Relaxed crystal structures

LiTaS2 (R3m), relaxed in r2SCAN:
{"group": "R3m", "cell": {"a": 3.346, "c": 19.423}, "sites": [["Ta", "3a", 0, 0, 0], ["Li", "3a", 0, 0, 0.1644], ["S", "3a", 0, 0, 0.7476], ["S", "3a", 0, 0, 0.5854]]}

LiScHfS3 (P3m1), relaxed in r2SCAN:
{"group": "P3m1", "cell": {"a": 3.546, "c": 9.649}, "sites": [["Hf", "1a", 0, 0, 0], ["Sc", "1a", 0, 0, 0.3459], ["Li", "1a", 0, 0, 0.6755], ["S", "1b", "1/3", "2/3", 0.1708], ["S", "1c", "2/3", "1/3", 0.497], ["S", "1b", "1/3", "2/3", 0.835]]}

LiWS2 (P21/m), relaxed in r2SCAN:
{"group": "P2_1/m", "cell": {"a": 5.884, "b": 3.291, "c": 6.342, "beta": 90.94}, "sites": [["W", "2e", 0.1974, 0.25, 0.0045], ["Li", "2e", 0.2757, 0.25, 0.5232], ["S", "2e", 0.5794, 0.25, 0.2086], ["S", "2e", 0.9117, 0.25, 0.7363]]}

LiAlS2 (I41/amd), relaxed in r2SCAN:
{"group": "I4_1/amd", "origin": 1, "cell": {"a": 4.994, "c": 10.183}, "sites": [["Al", "4a", 0, 0, 0], ["Li", "4b", 0, 0, 0.5], ["S", "8e", 0, 0, 0.2277]]}
